Relaxed crystal structures

AgZnInTe3 (I-42d), relaxed in r2SCAN+rVV10:
{"group": "I-42d", "cell": {"a": 6.32, "c": 37.932}, "sites": [["Zn", "4a", 0, 0, 0], ["Zn", "4b", 0, 0, 0.5], ["Ag", "8c", 0, 0, 0.1698], ["In", "8c", 0, 0, 0.3326], ["Te", "8d", 0.2379, 0.25, 0.125], ["Te", "16e", 0.7508, 0.2494, 0.038]]}
